Relaxed point defects in BaIrAl2 (Cmcm)

Each is one defect in a periodic cell, named by the atoms that it adds and removes. Nearby atoms may have rearranged, and its site needn't be the most stable one. Unless it was free, the lattice is the bulk crystal's, which may come from another functional.

One Ba vacancy (Al24Ba11Ir12), relaxed in r2SCAN:
47
Lattice="-6.4144 -6.1492 7.3067 6.4144 -6.1492 7.3067 -25.6577 0 14.6134" pbc="T T T"
Al -2.144 -2.467 3.164
Al 2.144 -2.467 3.164
Ir -2.14 -3.479 5.474
Ba -8.517 -0.534 5.49
Al -4.251 -3.684 6.826
Al -6.414 -2.589 7.826
Al -10.721 -2.351 7.759
Ba -2.256 -5.583 9.133
Ir -12.829 -2.678 9.133
Ir -8.587 -2.63 9.133
Al 0 -8.524 10.477
Al -14.937 -2.351 10.508
Al -12.829 -3.702 11.441
Al -8.578 -3.684 11.441
Ba -6.414 -6.577 12.433
Ir -4.274 -9.629 12.781
Ir 0 -9.598 12.773
Ba -10.726 -6.683 12.797
Ir -14.969 -3.479 12.792
Ba -21.346 -0.534 12.776
Al -6.414 -9.851 14.133
Al -2.164 -9.833 14.132
Al -17.117 -3.779 14.155
Al -8.523 -8.5 15.066
Al -23.513 -2.467 15.103
Al -19.243 -2.375 15.096
Ba -4.158 -11.732 16.44
Ir -10.656 -8.779 16.44
Ba -14.948 -5.654 16.44
Ba -19.243 -5.643 16.44
Ir -25.658 -2.749 16.44
Ir -21.381 -2.665 16.44
Al -12.829 -8.738 17.748
Al -17.135 -8.5 17.814
Al -10.665 -9.833 18.748
Al -25.658 -3.784 18.736
Al -21.37 -3.779 18.725
Ir -17.103 -9.629 20.099
Ir -12.829 -9.598 20.107
Ba -23.555 -6.683 20.083
Ba -19.243 -6.577 20.447
Al -19.243 -9.933 21.451
Al -14.955 -9.928 21.462
Al -21.388 -8.616 22.41
Ba -17.125 -11.803 23.747
Ir -23.52 -8.814 23.747
Al -23.531 -9.928 26.032

One Ir vacancy (Al24Ba12Ir11), relaxed in r2SCAN:
47
Lattice="-6.4144 -6.1492 7.3067 6.4144 -6.1492 7.3067 -25.6577 0 14.6134" pbc="T T T"
Al -2.193 -2.332 3.235
Ir -2.14 -3.48 5.471
Ba -8.541 -0.533 5.495
Al -4.269 -3.789 6.84
Al -6.414 -2.466 7.791
Al -10.683 -2.404 7.776
Ba -6.414 -5.773 9.133
Ba -2.163 -5.631 9.133
Ir -8.556 -2.703 9.133
Ir -12.829 -2.649 9.133
Al -4.222 -8.482 10.542
Al 0 -8.535 10.479
Al -14.975 -2.404 10.491
Al -8.559 -3.789 11.427
Al -12.829 -3.747 11.399
Ir -4.274 -9.629 12.778
Ir 0 -9.631 12.784
Ba -10.703 -6.682 12.802
Ba -6.414 -6.665 12.825
Ir -14.969 -3.48 12.795
Ba -21.37 -0.533 12.771
Al -2.145 -9.938 14.147
Al -17.119 -3.756 14.136
Al -6.414 -9.896 14.175
Al -23.465 -2.332 15.031
Al -8.56 -8.553 15.083
Al -19.243 -2.386 15.094
Ba -4.252 -11.78 16.44
Ir -10.688 -8.853 16.44
Ba -19.243 -5.603 16.44
Ba -14.971 -5.626 16.44
Ir -21.399 -2.685 16.44
Al -17.097 -8.553 17.798
Al -12.829 -8.615 17.782
Al -10.684 -9.938 18.733
Al -21.368 -3.756 18.744
Al -25.658 -3.761 18.8
Ir -17.103 -9.629 20.102
Ir -12.829 -9.631 20.096
Ba -23.531 -6.682 20.078
Ba -19.243 -6.665 20.056
Al -19.243 -9.911 21.387
Al -14.953 -9.905 21.443
Al -21.436 -8.482 22.338
Ba -17.101 -11.775 23.747
Ir -23.502 -8.834 23.747
Al -23.533 -9.905 26.051

One Al vacancy (Al23Ba12Ir12), relaxed in r2SCAN:
47
Lattice="-6.4144 -6.1492 7.3067 6.4144 -6.1492 7.3067 -25.6577 0 14.6134" pbc="T T T"
Al -2.135 -2.373 3.172
Ir -2.142 -3.46 5.48
Ba -8.492 -0.574 5.509
Al -4.317 -3.707 6.846
Al -10.69 -2.398 7.777
Ba -2.153 -5.597 9.136
Ba -6.414 -5.464 9.067
Ir -12.829 -2.649 9.133
Ir -8.57 -2.692 9.177
Al 0 -8.559 10.486
Al -4.279 -8.522 10.479
Al -14.987 -2.386 10.49
Al -12.829 -3.763 11.427
Al -8.551 -3.761 11.455
Ir 0 -9.698 12.752
Ir -4.272 -9.609 12.786
Ba -10.752 -6.723 12.816
Ba -6.414 -6.669 12.771
Ir -14.972 -3.51 12.779
Ba -21.374 -0.514 12.788
Al -6.414 -9.911 14.139
Al -2.097 -9.856 14.153
Al -17.106 -3.744 14.163
Al -8.554 -8.547 15.083
Al -23.522 -2.392 15.076
Al -19.243 -2.379 15.086
Ba -4.261 -11.747 16.443
Ba -14.982 -5.627 16.45
Ir -21.384 -2.664 16.442
Ir -25.658 -2.626 16.438
Ir -10.673 -8.842 16.483
Ba -19.243 -5.622 16.457
Al -17.085 -8.535 17.797
Al -12.829 -8.489 17.773
Al -21.395 -3.758 18.718
Al -25.658 -3.736 18.721
Al -10.692 -9.91 18.762
Ir -17.1 -9.659 20.085
Ir -12.829 -9.619 20.093
Ba -23.527 -6.664 20.095
Ba -19.243 -6.665 20.066
Al -19.243 -9.879 21.458
Al -14.966 -9.894 21.47
Al -21.379 -8.541 22.382
Ir -23.517 -8.813 23.748
Ba -17.091 -11.776 23.756
Al -23.506 -9.907 26.025
